Relaxed structures from a DFT study of F on O's site in amorphous InGaZnO4 of low density (5.24 g/cm³)

They can include metastable forms and reference structures, such as a clean host or a free molecule. Learned potentials proposed many of the starting structures, and made any amorphous part.

A periodic cell (FGa24In24O95Zn24, charge +1), relaxed in r2SCAN:
168
Lattice="13.4327 0 0 0 13.4327 0 0 0 13.4327" pbc="T T T"
O 2.987 0.28 0.128
O 3.787 6.239 0.129
O 1.693 2.805 0.353
Zn 7.141 12.709 0.462
Ga 3.393 2.032 0.623
Zn 7.348 3.818 0.602
In 5.768 6.946 0.718
O 9.96 8.327 0.933
In 1.489 9.913 0.877
O 13.112 5.08 0.955
In 9.668 6.292 0.974
O 12.801 9.525 1.049
Ga 8.538 9.329 1.39
O 3.258 10.679 1.536
In 4.179 12.639 1.471
Ga 0.967 3.937 1.604
In 13.039 7.223 1.627
O 7.201 8.136 1.679
O 8.276 5.161 1.798
Zn 2.974 6.576 1.874
O 4.206 1.388 2.121
O 6.946 2.876 2.25
O 1.533 7.856 2.2
O 6.477 13.219 2.194
O 11.213 6.117 2.524
Zn 11.692 4.213 2.597
O 2.207 4.885 2.552
O 4.719 7.333 2.642
O 8.496 10.639 2.609
O 13.224 3.066 2.746
Ga 5.914 1.528 2.769
Ga 12.54 10.088 2.806
O 5.603 10.357 2.859
Ga 6.049 8.598 3.04
O 0.872 10.6 3.083
O 10.175 3.309 3.247
Ga 3.814 10.532 3.296
In 8.152 4.03 3.534
O 12.423 8.3 3.466
O 3.486 12.377 3.541
O 11.294 11.102 3.601
In 6.966 11.761 3.597
Zn 1.437 8.799 3.883
O 0.082 0.139 4.039
Ga 10.95 7.278 3.992
O 9.299 8.051 3.968
Zn 1.486 12.222 4.081
Ga 0.071 1.961 4.213
Zn 1.866 4.464 4.349
In 9.608 10.134 4.389
O 3.386 9.245 4.515
O 5.861 1.205 4.567
Zn 11.919 12.65 4.619
Ga 10.316 2.228 4.705
O 1.646 2.631 4.84
O 7.093 5.278 4.766
O 6.358 8.269 4.803
O 10.364 0.389 4.99
Zn 7.874 7.028 4.988
Zn 4.381 13.28 5.047
In 4.476 7.47 5.15
O 8.524 2.626 5.15
O 8.403 11.664 5.157
O 12.069 2.553 5.336
O 5.69 11.863 5.327
O 4.17 5.47 5.515
O 11.352 6.787 5.718
O 1.03 8.729 5.71
Ga 7.026 1.842 5.835
O 1.129 5.521 5.782
O 2.085 11.684 5.869
In 13.324 7.145 6.127
Zn 5.99 4.904 6.284
O 10.298 9.604 6.286
O 12.356 11.828 6.39
Ga 7.101 12.016 6.439
Zn 2.027 1.824 6.529
Ga 9.563 0.234 6.623
O 3.708 0.71 6.601
In 2.674 9.794 6.613
O 7.702 0.37 6.785
O 8.421 6.89 6.798
O 6.011 2.969 6.896
In 2.785 5.172 7.01
Zn 10.079 7.786 6.964
O 3.774 8.026 7.091
O 0.513 0.926 7.295
Ga 11.051 10.926 7.256
In 0.709 12.225 7.302
In 12.337 2.233 7.391
O 10.139 1.829 7.478
O 3.033 3.22 7.519
Ga 4.514 2.15 7.588
O 10.033 12.371 7.865
O 7.219 11.208 8.017
O 5.853 5.746 8.143
O 12.966 7.518 8.202
O 1.171 10.119 8.21
O 3.914 10.97 8.165
Zn 3.593 12.948 8.227
O 12.893 3.913 8.533
In 7.505 7.078 8.597
Zn 5.666 10.381 8.744
O 2.232 6.004 8.778
O 11.539 9.992 8.791
Ga 13.209 9.19 8.937
Ga 9.191 2.173 9.026
In 4.224 7.333 9.042
O 9.487 7.986 8.973
O 4.441 1.073 9.066
O 1.8 12.62 9.066
In 0.073 5.797 9.206
Zn 8.364 12.151 9.166
Zn 6.624 4.297 9.329
O 6.082 8.454 9.324
O 12.174 1.524 9.435
O 7.513 2.588 9.551
Zn 10.962 13.358 9.599
Zn 0.386 0.415 9.733
In 2.542 10.642 9.84
O 9.09 0.425 9.91
Ga 10.133 9.449 9.902
Ga 11.939 3.338 10.093
O 8.188 5.636 10.134
O 12.485 12.36 10.052
O 10.117 3.236 10.202
O 11.725 5.462 10.326
O 5.102 3.907 10.388
O 3.525 8.895 10.427
O 9.211 10.937 10.429
Zn 2.499 5.033 10.506
In 10.014 6.593 10.618
O 6.039 11.06 10.607
O 0.21 9.448 10.72
In 4.335 2.068 10.867
O 2.425 3.179 10.931
O 3.912 6.348 10.934
O 0.831 6.003 11.19
Zn 5.765 9.284 11.172
O 10.61 8.458 11.345
O 3.324 12.023 11.278
In 7.69 1.248 11.374
Zn 8.866 4.178 11.446
O 5.737 0.568 11.492
O 1.023 0.769 11.553
O 12.878 3.344 11.728
In 12.759 11.173 11.656
Ga 5.145 12.248 11.652
Zn 0.597 7.861 11.817
Ga 1.083 2.551 11.997
In 4.794 4.822 12.223
Ga 3.559 7.779 12.157
Ga 9.359 11.494 12.169
Ga 2.019 12.855 12.303
In 12.452 5.338 12.365
O 8.083 2.863 12.548
O 10.158 5.475 12.546
O 8.463 13.006 12.617
O 5.259 8.348 12.672
O 11.007 10.983 12.722
O 4.511 2.849 12.907
O 2.046 8.486 12.883
O 0.939 11.496 12.887
O 12.522 7.345 13.033
O 6.551 5.363 13.122
Zn 11.309 8.989 13.117
F 8.233 10.288 13.191
O 5.475 11.944 13.428

A periodic cell (FGa24In24O95Zn24, charge +1), relaxed in HSE06:
168
Lattice="13.4327 0 0 0 13.4327 0 0 0 13.4327" pbc="T T T"
O 3.76 6.236 0.095
O 2.947 0.262 0.18
O 1.704 2.804 0.352
Zn 7.144 12.723 0.476
Ga 3.393 2.011 0.626
Zn 7.355 3.809 0.598
In 5.748 6.952 0.692
O 13.101 5.064 0.931
O 9.943 8.296 0.941
In 1.499 9.896 0.882
In 9.691 6.271 0.976
O 12.813 9.523 1.034
Ga 8.526 9.301 1.391
In 4.162 12.629 1.485
Ga 0.948 3.922 1.587
In 13.048 7.201 1.623
O 3.252 10.674 1.556
O 7.188 8.118 1.669
O 8.319 5.127 1.785
Zn 2.973 6.559 1.866
O 4.239 1.366 2.104
O 1.524 7.843 2.192
O 6.519 13.205 2.223
O 6.946 2.869 2.251
O 2.161 4.889 2.543
O 11.225 6.097 2.527
Zn 11.668 4.181 2.573
O 4.714 7.323 2.567
O 8.504 10.605 2.609
O 13.209 3.048 2.725
Ga 5.936 1.509 2.77
Ga 12.544 10.07 2.786
O 5.604 10.33 2.87
Ga 6.02 8.56 3.02
O 0.871 10.578 3.079
O 10.159 3.266 3.217
Ga 3.824 10.525 3.308
O 12.429 8.284 3.44
In 8.155 4.013 3.521
O 3.491 12.366 3.547
O 11.3 11.071 3.593
In 6.98 11.718 3.589
Zn 1.442 8.792 3.88
O 0.062 0.119 3.993
Ga 10.97 7.264 3.989
O 9.326 8.038 3.983
Zn 1.478 12.212 4.06
Ga 0.048 1.933 4.19
Zn 1.769 4.457 4.324
In 9.621 10.115 4.384
O 3.392 9.244 4.532
O 5.863 1.229 4.567
Zn 11.909 12.629 4.608
Ga 10.313 2.209 4.684
O 1.625 2.619 4.783
O 7.147 5.25 4.783
O 6.355 8.246 4.777
O 10.367 0.38 5.001
Zn 7.884 7.018 4.989
Zn 4.414 13.285 5.035
O 8.536 2.619 5.144
O 8.406 11.624 5.142
O 12.056 2.55 5.315
In 4.497 7.547 5.268
O 5.718 11.872 5.311
O 4.216 5.561 5.601
O 11.374 6.795 5.719
O 1.053 8.694 5.715
Ga 7.038 1.845 5.829
O 1.125 5.527 5.78
O 2.049 11.673 5.863
In 13.328 7.145 6.152
Zn 6.022 4.914 6.306
O 10.304 9.613 6.284
O 12.356 11.821 6.395
Ga 7.127 12.016 6.423
Zn 2.043 1.827 6.467
Ga 9.58 0.252 6.638
O 3.715 0.713 6.584
In 2.63 9.816 6.633
O 7.722 0.369 6.761
O 8.402 6.936 6.811
O 6.02 2.964 6.886
In 2.773 5.167 6.996
Zn 10.076 7.796 6.958
O 0.489 0.944 7.157
O 3.791 8.122 7.158
Ga 11.05 10.927 7.259
In 0.699 12.274 7.276
In 12.347 2.248 7.368
O 10.153 1.838 7.493
O 3.037 3.223 7.457
Ga 4.515 2.159 7.558
O 10.045 12.379 7.868
O 7.211 11.238 8.013
O 5.883 5.774 8.174
O 12.985 7.532 8.213
O 3.911 11.016 8.168
Zn 3.575 12.987 8.229
O 1.174 10.131 8.252
O 12.877 3.927 8.517
In 7.521 7.094 8.617
Zn 5.666 10.406 8.747
O 2.208 5.993 8.751
O 11.532 9.998 8.796
Ga 9.2 2.18 9.035
O 9.498 7.985 8.985
Ga 13.204 9.204 8.964
O 1.765 12.651 9.039
O 4.42 1.117 9.054
In 4.246 7.354 9.061
In 0.059 5.804 9.204
Zn 8.384 12.145 9.163
O 6.097 8.469 9.331
O 12.211 1.517 9.403
Zn 6.653 4.335 9.389
O 7.536 2.608 9.568
Zn 10.965 13.376 9.612
Zn 0.366 0.38 9.808
In 2.577 10.674 9.823
O 9.088 0.436 9.911
Ga 10.137 9.447 9.915
Ga 11.965 3.323 10.079
O 8.21 5.647 10.15
O 10.152 3.216 10.207
O 12.451 12.372 10.156
O 11.721 5.47 10.324
O 5.117 3.928 10.419
O 3.518 8.916 10.421
O 9.21 10.931 10.44
Zn 2.487 5.055 10.488
In 10.021 6.595 10.624
O 6.007 11.074 10.618
In 4.346 2.095 10.85
O 0.124 9.434 10.756
O 2.435 3.199 10.929
O 3.905 6.36 10.918
O 0.815 6.011 11.174
Zn 5.774 9.291 11.172
O 3.305 12.055 11.274
In 7.691 1.25 11.37
O 10.571 8.451 11.362
O 5.738 0.585 11.454
Zn 8.931 4.154 11.469
O 1.04 0.781 11.587
O 12.901 3.35 11.707
In 12.743 11.157 11.718
Ga 5.131 12.277 11.652
Zn 0.582 7.862 11.833
Ga 1.104 2.565 11.997
Ga 3.552 7.784 12.144
In 4.761 4.817 12.242
Ga 9.349 11.485 12.18
Ga 2.006 12.851 12.334
In 12.455 5.334 12.351
O 8.101 2.846 12.548
O 10.176 5.468 12.55
O 8.452 12.999 12.61
O 5.248 8.346 12.66
O 10.984 10.967 12.748
O 4.482 2.835 12.895
O 2.045 8.497 12.872
O 0.939 11.488 12.906
O 12.513 7.326 13.048
Zn 11.289 8.966 13.131
O 6.506 5.343 13.151
F 8.224 10.273 13.198
O 5.457 12.004 13.431

A periodic cell (FGa24In24O95Zn24, charge -1), relaxed in r2SCAN:
168
Lattice="13.4327 0 0 0 13.4327 0 0 0 13.4327" pbc="T T T"
O 2.963 0.267 0.145
O 3.8 6.259 0.116
O 5.471 11.942 0.05
O 1.668 2.798 0.364
Zn 7.143 12.718 0.515
Ga 3.366 2.022 0.628
Zn 7.325 3.857 0.605
In 5.758 7.054 0.598
Ga 8.489 9.66 0.948
In 1.48 9.908 0.855
O 13.05 5.049 0.964
O 9.961 8.48 0.962
In 9.492 6.512 1.065
O 12.827 9.513 1.086
O 7.279 8.241 1.458
O 3.228 10.683 1.538
In 4.161 12.64 1.495
Ga 0.927 3.929 1.608
In 13.026 7.211 1.657
O 8.264 5.164 1.823
Zn 3.006 6.585 1.84
O 4.181 1.39 2.133
O 1.544 7.838 2.197
O 6.473 13.234 2.24
O 6.919 2.884 2.254
Zn 11.63 4.225 2.529
O 2.177 4.892 2.535
O 11.178 6.137 2.515
O 4.791 7.406 2.603
O 8.378 10.524 2.616
Ga 5.89 1.536 2.786
O 13.175 3.062 2.751
Ga 12.529 10.069 2.832
O 5.594 10.366 2.841
Ga 6.223 8.643 2.923
O 0.855 10.593 3.124
O 10.156 3.293 3.258
Ga 3.818 10.506 3.281
In 8.13 4.027 3.544
O 12.435 8.278 3.511
O 11.251 11.071 3.595
In 6.964 11.743 3.621
O 3.477 12.359 3.555
Zn 1.444 8.786 3.878
O 0.042 0.124 4.039
Ga 10.966 7.234 4.03
O 9.302 7.948 3.992
Zn 1.469 12.21 4.101
Ga 0.025 1.949 4.214
Zn 1.835 4.45 4.331
In 9.55 10.044 4.324
O 3.381 9.247 4.514
O 5.811 1.231 4.585
Zn 11.869 12.625 4.609
Ga 10.286 2.213 4.72
O 6.437 8.29 4.707
O 1.614 2.612 4.813
O 7.073 5.256 4.797
O 10.319 0.372 5.006
Zn 7.882 6.994 5.022
In 4.542 7.493 5.037
Zn 4.364 13.262 5.071
O 8.495 2.618 5.158
O 8.387 11.583 5.199
O 5.685 11.863 5.347
O 12.036 2.527 5.361
O 4.178 5.507 5.487
O 1.051 8.707 5.709
O 1.115 5.52 5.751
O 11.362 6.742 5.756
Ga 6.999 1.828 5.851
O 2.079 11.687 5.886
In 13.325 7.148 6.142
O 10.315 9.559 6.232
Zn 5.964 4.903 6.317
O 12.309 11.852 6.392
Zn 2 1.839 6.519
Ga 7.09 11.97 6.483
O 3.676 0.709 6.614
In 2.68 9.781 6.623
Ga 9.533 0.198 6.654
O 7.674 0.347 6.769
O 8.434 6.869 6.827
O 5.991 2.958 6.914
In 2.781 5.245 6.984
Zn 10.091 7.777 7.013
O 3.808 8.003 7.028
Ga 11.001 10.907 7.222
O 0.493 0.934 7.298
In 0.675 12.219 7.3
In 12.292 2.213 7.425
O 3.02 3.265 7.446
O 10.102 1.799 7.508
Ga 4.474 2.165 7.593
O 9.963 12.312 7.877
O 1.105 10.14 8.141
O 7.129 11.232 8.097
O 5.843 5.734 8.158
O 12.921 7.542 8.203
O 3.881 10.966 8.208
Zn 3.562 12.939 8.249
O 12.79 3.928 8.546
In 7.527 7.051 8.633
O 2.127 5.999 8.748
O 11.508 10.021 8.774
Ga 13.169 9.216 8.938
Zn 5.6 10.358 8.893
In 4.25 7.33 8.997
O 9.482 8.002 9.006
O 4.352 1.103 9.077
Ga 9.15 2.119 9.068
O 1.762 12.616 9.077
In 13.377 5.816 9.234
O 6.091 8.426 9.321
Zn 8.335 12.046 9.294
Zn 6.652 4.284 9.39
O 12.149 1.522 9.468
O 7.466 2.517 9.572
Zn 0.361 0.421 9.749
Zn 10.925 13.325 9.687
In 2.428 10.627 9.848
O 9.07 0.377 9.932
Ga 10.148 9.456 9.955
Ga 11.877 3.35 10.129
O 8.198 5.541 10.087
O 12.479 12.364 10.06
O 10.072 3.142 10.286
O 3.326 8.817 10.262
O 5.116 3.896 10.424
O 11.589 5.456 10.379
Zn 2.438 5.103 10.494
O 9.187 10.872 10.575
O 0.316 9.541 10.678
O 6.129 10.947 10.719
In 9.862 6.721 10.795
In 4.358 2.057 10.897
O 3.908 6.361 10.901
O 2.438 3.251 10.968
O 0.759 6.037 11.176
O 10.992 8.461 11.222
Zn 6.455 9.091 11.239
O 3.332 11.969 11.286
In 7.69 1.184 11.432
O 5.717 0.492 11.472
O 1.075 0.802 11.534
Zn 8.858 4.178 11.482
F 8.155 8.116 11.559
O 12.863 3.372 11.742
In 12.705 11.169 11.671
Ga 5.164 12.142 11.688
Zn 0.595 7.903 11.798
Ga 1.079 2.589 11.986
Ga 3.582 7.929 11.975
In 4.743 4.834 12.235
Ga 2.029 12.847 12.285
In 12.363 5.38 12.381
Ga 9.158 11.2 12.45
O 8.05 2.85 12.569
O 10.067 5.576 12.648
O 5.249 8.443 12.559
O 8.432 12.94 12.635
O 10.998 10.963 12.749
O 2.077 8.526 12.836
O 4.501 2.836 12.928
O 0.918 11.516 12.879
O 6.522 5.378 13.113
O 12.579 7.359 13.068
Zn 11.326 8.991 13.119

A periodic cell (FGa24In24O95Zn24, charge -1), relaxed in HSE06:
168
Lattice="13.4327 0 0 0 13.4327 0 0 0 13.4327" pbc="T T T"
O 3.765 6.269 0.069
O 5.45 11.991 0.053
O 2.928 0.253 0.185
O 1.674 2.794 0.363
Zn 7.151 12.699 0.53
Ga 3.366 2.004 0.629
Zn 7.329 3.847 0.604
In 5.738 7.061 0.576
O 13.043 5.04 0.944
In 1.487 9.898 0.855
O 9.938 8.445 0.957
Ga 8.477 9.637 0.959
In 9.523 6.479 1.057
O 12.838 9.516 1.073
O 7.25 8.245 1.452
In 4.142 12.633 1.504
Ga 0.914 3.921 1.59
O 3.217 10.683 1.556
In 13.033 7.2 1.651
O 8.309 5.135 1.813
Zn 3.006 6.574 1.828
O 4.214 1.369 2.113
O 1.533 7.824 2.191
O 6.921 2.879 2.259
O 6.517 13.22 2.265
Zn 11.615 4.205 2.515
O 2.151 4.888 2.522
O 11.194 6.126 2.519
O 4.779 7.391 2.532
O 8.395 10.515 2.618
O 13.172 3.06 2.744
Ga 5.914 1.516 2.784
Ga 12.533 10.061 2.814
Ga 6.176 8.61 2.906
O 5.59 10.348 2.857
O 0.854 10.578 3.123
O 10.148 3.264 3.241
Ga 3.821 10.505 3.293
In 8.135 4.012 3.533
O 12.439 8.273 3.484
O 11.258 11.051 3.588
In 6.976 11.708 3.616
O 3.479 12.354 3.558
Zn 1.441 8.781 3.875
O 0.025 0.113 4.005
Ga 10.985 7.231 4.027
O 9.326 7.949 4.014
Zn 1.461 12.205 4.084
Ga 0.007 1.93 4.198
Zn 1.761 4.434 4.303
In 9.563 10.039 4.321
O 3.384 9.245 4.524
O 5.811 1.25 4.583
Zn 11.86 12.612 4.604
Ga 10.283 2.2 4.708
O 6.416 8.256 4.685
O 1.597 2.596 4.779
O 7.123 5.231 4.814
O 10.321 0.368 5.018
Zn 7.887 6.989 5.021
In 4.544 7.552 5.148
Zn 4.394 13.267 5.062
O 8.504 2.611 5.153
O 8.387 11.554 5.189
O 5.709 11.869 5.335
O 12.027 2.52 5.351
O 4.212 5.577 5.572
O 1.114 5.518 5.739
O 1.078 8.663 5.713
Ga 7.007 1.831 5.843
O 11.386 6.754 5.752
O 2.048 11.675 5.88
In 13.335 7.137 6.167
O 10.321 9.574 6.232
Zn 5.993 4.909 6.336
O 12.307 11.85 6.398
Zn 2.011 1.824 6.478
Ga 7.11 11.974 6.471
O 3.683 0.699 6.608
In 2.646 9.799 6.637
Ga 9.544 0.215 6.668
O 7.688 0.348 6.749
O 8.417 6.915 6.836
O 5.993 2.949 6.907
In 2.76 5.214 6.976
Zn 10.087 7.791 7.003
O 3.825 8.087 7.085
O 0.474 0.938 7.217
Ga 11.001 10.912 7.229
In 0.667 12.243 7.286
In 12.3 2.22 7.413
O 3.024 3.25 7.405
O 10.113 1.806 7.524
Ga 4.476 2.16 7.572
O 9.969 12.32 7.877
O 7.124 11.264 8.093
O 5.876 5.757 8.183
O 12.933 7.552 8.212
O 1.1 10.152 8.155
O 3.87 10.992 8.222
Zn 3.546 12.962 8.265
O 12.769 3.937 8.53
O 2.077 5.966 8.715
In 7.546 7.064 8.651
O 11.504 10.026 8.781
Zn 5.604 10.383 8.892
In 4.282 7.36 9.013
O 9.494 8.001 9.016
Ga 13.165 9.228 8.95
O 4.337 1.133 9.073
Ga 9.157 2.126 9.078
O 1.732 12.626 9.062
In 13.359 5.818 9.23
O 6.108 8.444 9.316
Zn 8.356 12.046 9.289
O 12.175 1.521 9.448
Zn 6.673 4.31 9.43
O 7.486 2.534 9.588
Zn 10.927 13.351 9.712
Zn 0.348 0.397 9.799
In 2.438 10.638 9.841
O 9.067 0.388 9.938
Ga 10.15 9.454 9.965
Ga 11.897 3.341 10.119
O 8.226 5.552 10.099
O 12.455 12.378 10.139
O 10.102 3.127 10.291
O 3.315 8.826 10.263
O 11.591 5.457 10.379
O 5.134 3.91 10.451
Zn 2.423 5.12 10.473
O 9.185 10.867 10.579
O 0.293 9.553 10.69
O 6.098 10.961 10.729
In 9.876 6.72 10.793
In 4.37 2.079 10.884
O 3.901 6.365 10.872
O 2.447 3.268 10.968
O 0.743 6.051 11.159
O 10.984 8.453 11.228
Zn 6.449 9.108 11.242
O 3.314 11.989 11.284
O 5.718 0.509 11.448
In 7.691 1.185 11.437
Zn 8.911 4.162 11.497
F 8.149 8.127 11.548
O 1.092 0.812 11.554
O 12.885 3.379 11.724
In 12.702 11.162 11.713
Ga 5.15 12.167 11.688
Zn 0.582 7.912 11.803
Ga 1.098 2.599 11.985
Ga 3.568 7.917 11.972
In 4.715 4.832 12.243
Ga 2.019 12.846 12.308
In 12.376 5.381 12.367
O 5.237 8.431 12.54
Ga 9.153 11.2 12.454
O 8.065 2.841 12.568
O 10.086 5.569 12.64
O 8.424 12.94 12.632
O 2.071 8.537 12.829
O 10.989 10.948 12.757
O 4.472 2.829 12.916
O 0.915 11.515 12.897
O 12.573 7.347 13.077
Zn 11.307 8.976 13.131
O 6.472 5.359 13.15
